Relaxed structures from a DFT study of AlH(CH3)2 adsorbed on Al-terminated γ-TiAl(110)

They can include metastable forms and reference structures, such as a clean host or a free molecule. Learned potentials proposed many of the starting structures, and made any amorphous part.

A slab (Al49C2H7Ti36), relaxed in rev-vdW-DF2 with the first 48 atoms held:
94
Lattice="12.1905 0 0 -4.0635 11.2331 0 0 0 25" pbc="T T F"
Al 0 1.404 6
Al 4.064 1.404 6
Al 8.127 1.404 6
Al 0 4.212 6
Al 4.064 4.212 6
Al 8.127 4.212 6
Al 0 7.021 6
Al 4.064 7.021 6
Al 8.127 7.021 6
Al 0 9.829 6
Al 4.064 9.829 6
Al 8.127 9.829 6
Ti 2.032 0 7.404
Ti 6.095 0 7.404
Ti 10.159 0 7.404
Ti 2.032 2.808 7.404
Ti 6.095 2.808 7.404
Ti 10.159 2.808 7.404
Ti -2.032 5.617 7.404
Ti 2.032 5.617 7.404
Ti 6.095 5.617 7.404
Ti -2.032 8.425 7.404
Ti 2.032 8.425 7.404
Ti 6.095 8.425 7.404
Al 0 1.404 8.808
Al 4.064 1.404 8.808
Al 8.127 1.404 8.808
Al 0 4.212 8.808
Al 4.064 4.212 8.808
Al 8.127 4.212 8.808
Al 0 7.021 8.808
Al 4.064 7.021 8.808
Al 8.127 7.021 8.808
Al 0 9.829 8.808
Al 4.064 9.829 8.808
Al 8.127 9.829 8.808
Ti 2.032 0 10.212
Ti 6.095 0 10.212
Ti 10.159 0 10.212
Ti 2.032 2.808 10.212
Ti 6.095 2.808 10.212
Ti 10.159 2.808 10.212
Ti -2.032 5.617 10.212
Ti 2.032 5.617 10.212
Ti 6.095 5.617 10.212
Ti -2.032 8.425 10.212
Ti 2.032 8.425 10.212
Ti 6.095 8.425 10.212
Al 8.115 1.401 11.602
Al 4.057 4.209 11.637
Al 8.12 4.231 11.612
Al -0.01 7.012 11.633
Al 4.064 7.004 11.635
Al 8.137 7.044 11.631
Al -0.007 9.834 11.637
Al 4.066 9.8 11.612
Al 0.009 1.413 11.655
Al 4.071 1.408 11.651
Al 0.001 4.183 11.652
Al 8.14 9.858 11.652
Ti 6.115 2.823 13.014
Ti 10.049 2.81 13.021
Ti 2.002 5.586 13.028
Ti 6.139 5.646 13.042
Ti 10.141 5.621 13.035
Ti 2.029 8.382 13.024
Ti 6.104 8.432 13.045
Ti 2.083 11.186 12.988
Ti 6.008 11.23 13.032
Ti -2.026 8.465 13.056
Ti 2.094 0.061 13.153
Ti 2.116 2.782 13.278
Al -0.179 1.407 14.316
Al -0.083 4.191 14.346
Al 4.17 4.251 14.337
Al 4.058 7.005 14.347
Al 0.051 9.807 14.345
Al 8.076 1.393 14.364
Al 8.111 4.228 14.36
Al -0.005 7 14.363
Al 8.139 7.058 14.368
Al 4.042 9.79 14.356
Al 8.109 9.877 14.36
Al 4.441 1.325 14.564
H 2.58 3.208 15.04
Al 2.172 1.479 15.7
H 5.363 1.433 16.663
C 4.258 1.487 16.684
H 4.032 2.432 17.205
H 3.95 0.644 17.324
H 0.146 1.468 17.348
C 1.241 1.393 17.441
H 1.462 0.44 17.95
H 1.576 2.211 18.101

A slab (Al49C2H7Ti36), relaxed in rev-vdW-DF2 with the first 48 atoms held:
94
Lattice="12.1905 0 0 -4.0635 11.2331 0 0 0 25" pbc="T T F"
Al 0 1.404 6
Al 4.064 1.404 6
Al 8.127 1.404 6
Al 0 4.212 6
Al 4.064 4.212 6
Al 8.127 4.212 6
Al 0 7.021 6
Al 4.064 7.021 6
Al 8.127 7.021 6
Al 0 9.829 6
Al 4.064 9.829 6
Al 8.127 9.829 6
Ti 2.032 0 7.404
Ti 6.095 0 7.404
Ti 10.159 0 7.404
Ti 2.032 2.808 7.404
Ti 6.095 2.808 7.404
Ti 10.159 2.808 7.404
Ti -2.032 5.617 7.404
Ti 2.032 5.617 7.404
Ti 6.095 5.617 7.404
Ti -2.032 8.425 7.404
Ti 2.032 8.425 7.404
Ti 6.095 8.425 7.404
Al 0 1.404 8.808
Al 4.064 1.404 8.808
Al 8.127 1.404 8.808
Al 0 4.212 8.808
Al 4.064 4.212 8.808
Al 8.127 4.212 8.808
Al 0 7.021 8.808
Al 4.064 7.021 8.808
Al 8.127 7.021 8.808
Al 0 9.829 8.808
Al 4.064 9.829 8.808
Al 8.127 9.829 8.808
Ti 2.032 0 10.212
Ti 6.095 0 10.212
Ti 10.159 0 10.212
Ti 2.032 2.808 10.212
Ti 6.095 2.808 10.212
Ti 10.159 2.808 10.212
Ti -2.032 5.617 10.212
Ti 2.032 5.617 10.212
Ti 6.095 5.617 10.212
Ti -2.032 8.425 10.212
Ti 2.032 8.425 10.212
Ti 6.095 8.425 10.212
Al 0.001 1.409 11.63
Al 4.064 1.402 11.636
Al 8.124 1.397 11.633
Al 0 4.217 11.635
Al 4.066 4.219 11.638
Al 8.124 4.208 11.626
Al -0.005 7.02 11.638
Al 4.071 7.024 11.643
Al 8.123 7.021 11.639
Al -0.004 9.831 11.639
Al 4.068 9.82 11.638
Al 8.123 9.83 11.637
Ti 2.042 2.814 13.042
Ti 6.087 2.808 13.04
Ti 10.157 2.803 13.03
Ti -2.037 8.427 13.048
Ti 6.087 11.229 13.033
Ti 2.022 0.006 13.061
Ti 2.03 5.625 13.059
Ti 6.106 5.621 13.053
Ti 10.139 5.618 13.051
Ti 2.015 8.423 13.065
Ti 6.141 8.421 13.1
Ti 2.039 11.223 13.056
Al -0.002 1.428 14.348
Al 8.127 4.183 14.335
Al 4.061 1.403 14.361
Al 8.129 1.395 14.363
Al -0.009 4.216 14.356
Al 4.067 4.218 14.368
Al -0.03 7.019 14.378
Al 4.064 7.025 14.361
Al -0.018 9.829 14.377
Al 4.069 9.822 14.359
Al 8.206 6.983 14.542
Al 8.211 9.893 14.501
Al 6.52 8.441 15.896
H 7.753 9.728 16.163
H 8.956 6.464 16.626
C 7.976 6.968 16.714
H 7.278 6.216 17.116
H 4.674 9.471 17.406
H 8.161 7.738 17.483
C 5.328 8.586 17.467
H 4.673 7.703 17.554
H 5.913 8.664 18.397

A slab (Al49C2H7Ti36), relaxed in rev-vdW-DF2 with the first 48 atoms held:
94
Lattice="12.1905 0 0 -4.0635 11.2331 0 0 0 25" pbc="T T F"
Al 0 1.404 6
Al 4.064 1.404 6
Al 8.127 1.404 6
Al 0 4.212 6
Al 4.064 4.212 6
Al 8.127 4.212 6
Al 0 7.021 6
Al 4.064 7.021 6
Al 8.127 7.021 6
Al 0 9.829 6
Al 4.064 9.829 6
Al 8.127 9.829 6
Ti 2.032 0 7.404
Ti 6.095 0 7.404
Ti 10.159 0 7.404
Ti 2.032 2.808 7.404
Ti 6.095 2.808 7.404
Ti 10.159 2.808 7.404
Ti -2.032 5.617 7.404
Ti 2.032 5.617 7.404
Ti 6.095 5.617 7.404
Ti -2.032 8.425 7.404
Ti 2.032 8.425 7.404
Ti 6.095 8.425 7.404
Al 0 1.404 8.808
Al 4.064 1.404 8.808
Al 8.127 1.404 8.808
Al 0 4.212 8.808
Al 4.064 4.212 8.808
Al 8.127 4.212 8.808
Al 0 7.021 8.808
Al 4.064 7.021 8.808
Al 8.127 7.021 8.808
Al 0 9.829 8.808
Al 4.064 9.829 8.808
Al 8.127 9.829 8.808
Ti 2.032 0 10.212
Ti 6.095 0 10.212
Ti 10.159 0 10.212
Ti 2.032 2.808 10.212
Ti 6.095 2.808 10.212
Ti 10.159 2.808 10.212
Ti -2.032 5.617 10.212
Ti 2.032 5.617 10.212
Ti 6.095 5.617 10.212
Ti -2.032 8.425 10.212
Ti 2.032 8.425 10.212
Ti 6.095 8.425 10.212
Al 0.007 1.401 11.643
Al 4.059 1.403 11.638
Al 8.122 1.405 11.638
Al 0 4.204 11.637
Al 4.064 4.219 11.626
Al 8.125 4.208 11.635
Al -0.003 7.016 11.63
Al 4.065 7.026 11.635
Al 8.128 7.024 11.633
Al -0.005 9.828 11.637
Al 4.06 9.827 11.639
Al 8.133 9.838 11.637
Ti 2.029 5.614 13.033
Ti 6.107 5.623 13.039
Ti 10.149 5.613 13.04
Ti -2.042 8.428 13.035
Ti 2.025 11.231 13.048
Ti 2.078 0.003 13.1
Ti 10.143 0.003 13.065
Ti 2.045 2.805 13.05
Ti 6.074 2.807 13.053
Ti 10.157 2.799 13.059
Ti 2.018 8.421 13.06
Ti 6.107 8.436 13.056
Al 4.067 4.246 14.335
Al -0.007 6.997 14.349
Al 0.003 1.404 14.361
Al 8.098 1.403 14.377
Al 0 4.205 14.364
Al 8.119 4.207 14.36
Al 4.063 7.027 14.354
Al 8.131 7.025 14.369
Al 4.045 9.827 14.376
Al 8.133 9.839 14.359
Al 4.142 1.441 14.543
Al 0.081 9.764 14.501
Al -1.609 11.218 15.896
H -0.377 9.932 16.164
H 4.897 1.951 16.631
C 3.91 1.46 16.714
H 3.218 2.222 17.107
H -3.474 10.208 17.398
H 4.08 0.692 17.487
C -2.799 11.075 17.469
H 0.633 0.74 17.573
H -2.211 10.969 18.395

A slab (Al49C2H7Ti36), relaxed in rev-vdW-DF2 with the first 48 atoms held:
94
Lattice="12.1905 0 0 -4.0635 11.2331 0 0 0 25" pbc="T T F"
Al 0 1.404 6
Al 4.064 1.404 6
Al 8.127 1.404 6
Al 0 4.212 6
Al 4.064 4.212 6
Al 8.127 4.212 6
Al 0 7.021 6
Al 4.064 7.021 6
Al 8.127 7.021 6
Al 0 9.829 6
Al 4.064 9.829 6
Al 8.127 9.829 6
Ti 2.032 0 7.404
Ti 6.095 0 7.404
Ti 10.159 0 7.404
Ti 2.032 2.808 7.404
Ti 6.095 2.808 7.404
Ti 10.159 2.808 7.404
Ti -2.032 5.617 7.404
Ti 2.032 5.617 7.404
Ti 6.095 5.617 7.404
Ti -2.032 8.425 7.404
Ti 2.032 8.425 7.404
Ti 6.095 8.425 7.404
Al 0 1.404 8.808
Al 4.064 1.404 8.808
Al 8.127 1.404 8.808
Al 0 4.212 8.808
Al 4.064 4.212 8.808
Al 8.127 4.212 8.808
Al 0 7.021 8.808
Al 4.064 7.021 8.808
Al 8.127 7.021 8.808
Al 0 9.829 8.808
Al 4.064 9.829 8.808
Al 8.127 9.829 8.808
Ti 2.032 0 10.212
Ti 6.095 0 10.212
Ti 10.159 0 10.212
Ti 2.032 2.808 10.212
Ti 6.095 2.808 10.212
Ti 10.159 2.808 10.212
Ti -2.032 5.617 10.212
Ti 2.032 5.617 10.212
Ti 6.095 5.617 10.212
Ti -2.032 8.425 10.212
Ti 2.032 8.425 10.212
Ti 6.095 8.425 10.212
Al -0.01 1.399 11.645
Al 8.133 1.398 11.635
Al -0.004 4.21 11.631
Al 4.063 4.197 11.648
Al 8.131 4.216 11.622
Al 0.003 7.025 11.631
Al 4.058 7.012 11.633
Al 8.13 7.025 11.632
Al 0.003 9.844 11.639
Al 4.061 9.828 11.629
Al 8.126 9.833 11.632
Al 4.066 1.415 11.657
Ti 10.136 2.799 13.027
Ti -2.023 5.625 13.025
Ti 2.029 5.603 13.045
Ti 6.091 5.612 13.042
Ti -2.013 8.443 13.044
Ti 2.02 8.429 13.042
Ti 6.088 8.414 13.019
Ti 2.023 0.022 13.078
Ti 6.117 0.02 13.071
Ti 1.975 2.797 13.099
Ti 6.166 2.8 13.086
Ti 6.077 11.225 13.07
Al 8.154 4.251 14.341
Al 8.134 7.038 14.347
Al 4.049 9.807 14.334
Al 8.133 9.821 14.332
Al 4.08 1.42 14.387
Al -0.025 4.229 14.36
Al 4.067 4.195 14.361
Al 0 7.027 14.355
Al 4.057 7.014 14.355
Al 0.008 9.849 14.369
Al 0.029 1.419 14.56
Al 8.113 1.408 14.591
Al 10.151 0.32 15.864
H 11.577 1.379 16.183
H 7.676 2.215 16.666
C 8.496 1.479 16.756
H 9.276 2.043 17.302
H 7.248 9.7 17.271
H 8.112 0.679 17.407
H 5.487 9.535 17.376
C 6.308 10.271 17.358
H 6.324 10.79 18.33

A slab (Al49C2H7Ti36), relaxed in rev-vdW-DF2 with the first 48 atoms held:
94
Lattice="12.1905 0 0 -4.0635 11.2331 0 0 0 25" pbc="T T F"
Al 0 1.404 6
Al 4.064 1.404 6
Al 8.127 1.404 6
Al 0 4.212 6
Al 4.064 4.212 6
Al 8.127 4.212 6
Al 0 7.021 6
Al 4.064 7.021 6
Al 8.127 7.021 6
Al 0 9.829 6
Al 4.064 9.829 6
Al 8.127 9.829 6
Ti 2.032 0 7.404
Ti 6.095 0 7.404
Ti 10.159 0 7.404
Ti 2.032 2.808 7.404
Ti 6.095 2.808 7.404
Ti 10.159 2.808 7.404
Ti -2.032 5.617 7.404
Ti 2.032 5.617 7.404
Ti 6.095 5.617 7.404
Ti -2.032 8.425 7.404
Ti 2.032 8.425 7.404
Ti 6.095 8.425 7.404
Al 0 1.404 8.808
Al 4.064 1.404 8.808
Al 8.127 1.404 8.808
Al 0 4.212 8.808
Al 4.064 4.212 8.808
Al 8.127 4.212 8.808
Al 0 7.021 8.808
Al 4.064 7.021 8.808
Al 8.127 7.021 8.808
Al 0 9.829 8.808
Al 4.064 9.829 8.808
Al 8.127 9.829 8.808
Ti 2.032 0 10.212
Ti 6.095 0 10.212
Ti 10.159 0 10.212
Ti 2.032 2.808 10.212
Ti 6.095 2.808 10.212
Ti 10.159 2.808 10.212
Ti -2.032 5.617 10.212
Ti 2.032 5.617 10.212
Ti 6.095 5.617 10.212
Ti -2.032 8.425 10.212
Ti 2.032 8.425 10.212
Ti 6.095 8.425 10.212
Al -0.004 1.406 11.639
Al 4.068 1.396 11.637
Al 8.123 1.405 11.637
Al 0 4.211 11.636
Al 4.061 4.206 11.633
Al 8.128 4.217 11.63
Al 0.002 7.027 11.638
Al 4.061 7.016 11.626
Al 8.127 7.025 11.635
Al 0.007 9.832 11.643
Al 4.059 9.83 11.639
Al 8.122 9.829 11.638
Ti 10.153 0.003 13.048
Ti 6.087 2.804 13.033
Ti -2.022 5.622 13.041
Ti 2.023 5.617 13.04
Ti 6.095 5.611 13.029
Ti 2.039 2.799 13.056
Ti 10.15 2.814 13.06
Ti -2.033 8.433 13.059
Ti 2.043 8.429 13.053
Ti 6.075 8.427 13.051
Ti -2.049 11.231 13.064
Ti 2.078 11.229 13.101
Al 8.125 4.237 14.348
Al 4.064 6.99 14.335
Al -0.018 1.404 14.377
Al 4.068 1.398 14.358
Al -0.002 4.211 14.361
Al 4.065 4.204 14.363
Al 0.003 7.027 14.368
Al 8.118 7.025 14.356
Al 0 9.833 14.361
Al 8.097 9.828 14.378
Al 8.211 1.468 14.499
Al 4.143 9.791 14.545
Al 6.518 0.019 15.894
H 7.751 1.305 16.163
H 4.903 9.286 16.637
C 3.915 9.776 16.713
H 3.224 9.015 17.11
H 4.657 1.032 17.398
C 5.326 0.158 17.465
H 4.081 10.55 17.482
H 0.622 10.498 17.559
H 5.91 0.253 18.395
